Relaxed structures: P42/mnm IrO2(100) on Fd-3m LaRu2(110)

3 cells of IrO2(100) on 1 of LaRu2(110), with [01-1] along [1-10]; the film is strained by −1.0% and −1.1% in the plane and +1.5% along its normal. The learned potential PET-MAD placed the film on the substrate, for up to three pairs of terminations. DFT then relaxed up to 6 Å on each side of the interface, with the rest of the substrate held and the rest of the film rigid, and the same atoms of each slab alone.

The strained slab of P42/mnm IrO2(100) alone (18 Ir and 36 O atoms), relaxed in r2SCAN+rVV10:
54
Lattice="5.4147 0 0 0 7.6575 0 0 0 26.88" pbc="T T F"
O 4.109 1.081 6.836
O 0.498 3.634 6.836
O 2.303 6.186 6.836
Ir 0.173 1.95 7.745
Ir 1.978 4.502 7.745
Ir 3.783 7.054 7.745
O 0.059 0.114 8.548
O 1.864 2.666 8.548
O 3.669 5.219 8.548
O 2.784 0.098 9.25
O 4.589 2.65 9.25
O 0.979 5.203 9.25
Ir 2.9 1.931 10.016
Ir 4.705 4.484 10.016
Ir 1.095 7.036 10.016
O 1.266 1.174 10.859
O 3.071 3.727 10.859
O 4.876 6.279 10.859
O 3.979 1.17 11.47
O 0.37 3.723 11.47
O 2.174 6.275 11.47
Ir 0.193 1.932 12.305
Ir 1.998 4.485 12.305
Ir 3.803 7.037 12.305
O 0.018 0.141 13.139
O 1.823 2.693 13.139
O 3.628 5.246 13.139
O 2.724 0.143 13.744
O 4.529 2.696 13.744
O 0.92 5.248 13.744
Ir 2.9 1.938 14.577
Ir 4.704 4.49 14.577
Ir 1.095 7.043 14.577
O 1.272 1.172 15.428
O 3.077 3.724 15.428
O 4.882 6.277 15.428
O 3.981 1.173 16.015
O 0.371 3.725 16.015
O 2.176 6.278 16.015
Ir 0.198 1.933 16.867
Ir 2.003 4.486 16.867
Ir 3.808 7.038 16.867
O 0.042 0.129 17.693
O 1.846 2.682 17.693
O 3.651 5.234 17.693
O 2.736 0.139 18.298
O 4.541 2.692 18.298
O 0.931 5.244 18.298
Ir 2.877 1.959 19.141
Ir 4.681 4.511 19.141
Ir 1.072 7.064 19.141
O 1.53 0.998 20.148
O 3.335 3.551 20.148
O 5.14 6.103 20.148

The interface (18 Ir, 10 La, 36 O and 20 Ru atoms), relaxed in r2SCAN+rVV10:
84
Lattice="5.4147 0 0 0 7.6575 0 0 0 40.32" pbc="T T F"
La 2.767 3.383 7.032
La 0.032 6.192 7.029
Ru 1.401 0.952 7.45
Ru 4.115 0.988 7.45
Ru 0.055 2.861 8.621
Ru 2.745 6.731 8.601
Ru 1.397 4.795 9.694
Ru 4.087 4.782 9.712
La 2.738 1.959 10.037
La 0.032 7.612 10.033
Ru 0.005 2.924 11.264
Ru 2.728 6.646 11.265
Ru 1.354 0.957 12.594
Ru 4.061 0.957 12.594
La 2.707 3.829 12.594
La 0 5.743 12.594
Ru 0 2.872 13.948
Ru 2.707 6.7 13.948
La 2.772 1.903 15.247
Ru 1.209 4.587 15.347
La 0.098 7.594 15.325
Ru 3.855 4.91 15.404
Ru 5.386 2.794 16.714
Ru 2.748 6.547 16.865
Ru 3.857 0.915 17.778
Ru 1.289 0.927 18.239
La 2.521 3.604 18.197
La 5.364 5.558 18.223
Ru 2.675 6.736 19.39
Ru 4.961 2.311 19.526
O 0.802 0.992 20.16
O 4.383 6.212 20.195
O 2.428 3.734 20.389
Ir 2.502 1.779 20.921
Ir 4.265 4.324 20.912
Ir 0.711 6.845 20.964
O 4.283 2.433 21.572
O 2.455 7.536 21.647
O 0.533 5.033 21.735
O 1.481 2.469 22.494
O 3.245 5.076 22.516
O 5.035 7.593 22.506
Ir 1.562 4.328 23.241
Ir 5.199 1.758 23.253
Ir 3.372 6.88 23.273
O 3.534 1.038 24.076
O 5.336 3.571 24.06
O 1.708 6.13 24.073
O 0.823 1.022 24.725
O 2.634 3.576 24.695
O 4.423 6.132 24.734
Ir 2.467 1.781 25.525
Ir 4.27 4.326 25.523
Ir 0.656 6.88 25.532
O 4.095 2.538 26.361
O 0.485 5.091 26.361
O 2.29 7.643 26.361
O 1.386 2.541 26.967
O 3.191 5.093 26.967
O 4.996 7.646 26.967
Ir 5.171 1.783 27.8
Ir 1.561 4.336 27.8
Ir 3.366 6.888 27.8
O 3.544 1.017 28.651
O 5.349 3.569 28.651
O 1.739 6.122 28.651
O 0.837 1.018 29.238
O 2.642 3.571 29.238
O 4.447 6.123 29.238
Ir 2.469 1.779 30.09
Ir 4.274 4.331 30.09
Ir 0.664 6.884 30.09
O 4.118 2.527 30.916
O 0.508 5.079 30.916
O 2.313 7.632 30.916
O 1.398 2.537 31.521
O 3.203 5.089 31.521
O 5.008 7.642 31.521
Ir 5.148 1.804 32.364
Ir 1.538 4.356 32.364
Ir 3.343 6.909 32.364
O 3.802 0.843 33.371
O 0.192 3.396 33.371
O 1.997 5.948 33.371

The interface (18 Ir, 10 La, 36 O and 20 Ru atoms), relaxed in r2SCAN+rVV10:
84
Lattice="5.4147 0 0 0 7.6575 0 0 0 40.32" pbc="T T F"
Ru 2.753 6.224 6.601
La 0.033 7.412 7.245
La 2.73 2.182 7.338
Ru 1.258 4.625 7.683
Ru 4.229 4.617 7.693
Ru 2.741 6.8 8.927
Ru 0.027 2.735 9.021
Ru 1.365 0.887 10.135
Ru 4.094 0.9 10.125
La 2.729 3.801 10.34
La 0.021 5.79 10.311
Ru 0.013 2.885 11.627
Ru 2.711 6.721 11.69
La 0 0 12.968
La 2.707 1.914 12.968
Ru 1.354 4.786 12.968
Ru 4.061 4.786 12.968
Ru 5.406 2.77 14.27
Ru 2.647 6.674 14.274
La 5.329 5.63 15.629
La 2.655 3.634 15.702
Ru 1.226 0.927 15.865
Ru 4.146 0.95 15.852
Ru 2.658 6.866 16.795
Ru 5.254 2.759 17.112
Ru 1.552 4.814 17.981
La 0.019 7.319 18.759
Ru 4.777 4.199 18.892
Ru 2.931 6.543 19.179
La 2.32 2.24 19.273
O 0.301 1.132 20.389
O 3.764 3.588 20.53
O 1.87 6.003 20.735
Ir 1.912 0.249 21.34
Ir 0.092 2.927 21.28
Ir 3.663 5.402 21.407
O 1.817 2.164 22.026
O 5.343 4.698 22.144
O 3.535 7.196 22.214
O 4.446 2.073 22.871
O 2.635 4.648 22.937
O 0.798 7.227 22.932
Ir 2.757 2.814 23.638
Ir 4.553 0.274 23.677
Ir 0.936 5.377 23.668
O 2.9 1.022 24.48
O 1.099 3.556 24.465
O 4.713 6.123 24.501
O 0.202 1.024 25.116
O 3.805 3.561 25.118
O 2.001 6.122 25.12
Ir 1.835 0.262 25.938
Ir 0.032 2.813 25.936
Ir 3.636 5.361 25.941
O 1.658 2.05 26.773
O 5.268 4.602 26.773
O 3.463 7.155 26.773
O 4.365 2.047 27.378
O 2.56 4.6 27.378
O 0.755 7.152 27.378
Ir 4.54 0.252 28.212
Ir 2.735 2.805 28.212
Ir 0.93 5.357 28.212
O 2.912 1.019 29.063
O 1.107 3.571 29.063
O 4.717 6.124 29.063
O 0.206 1.018 29.649
O 3.816 3.57 29.649
O 2.011 6.123 29.649
Ir 1.838 0.257 30.501
Ir 0.033 2.809 30.501
Ir 3.643 5.362 30.501
O 1.682 2.061 31.327
O 5.291 4.614 31.327
O 3.486 7.166 31.327
O 4.376 2.051 31.933
O 2.571 4.604 31.933
O 0.767 7.156 31.933
Ir 4.517 0.232 32.776
Ir 2.712 2.784 32.776
Ir 0.907 5.337 32.776
O 3.17 1.192 33.783
O 1.365 3.745 33.783
O 4.975 6.297 33.783
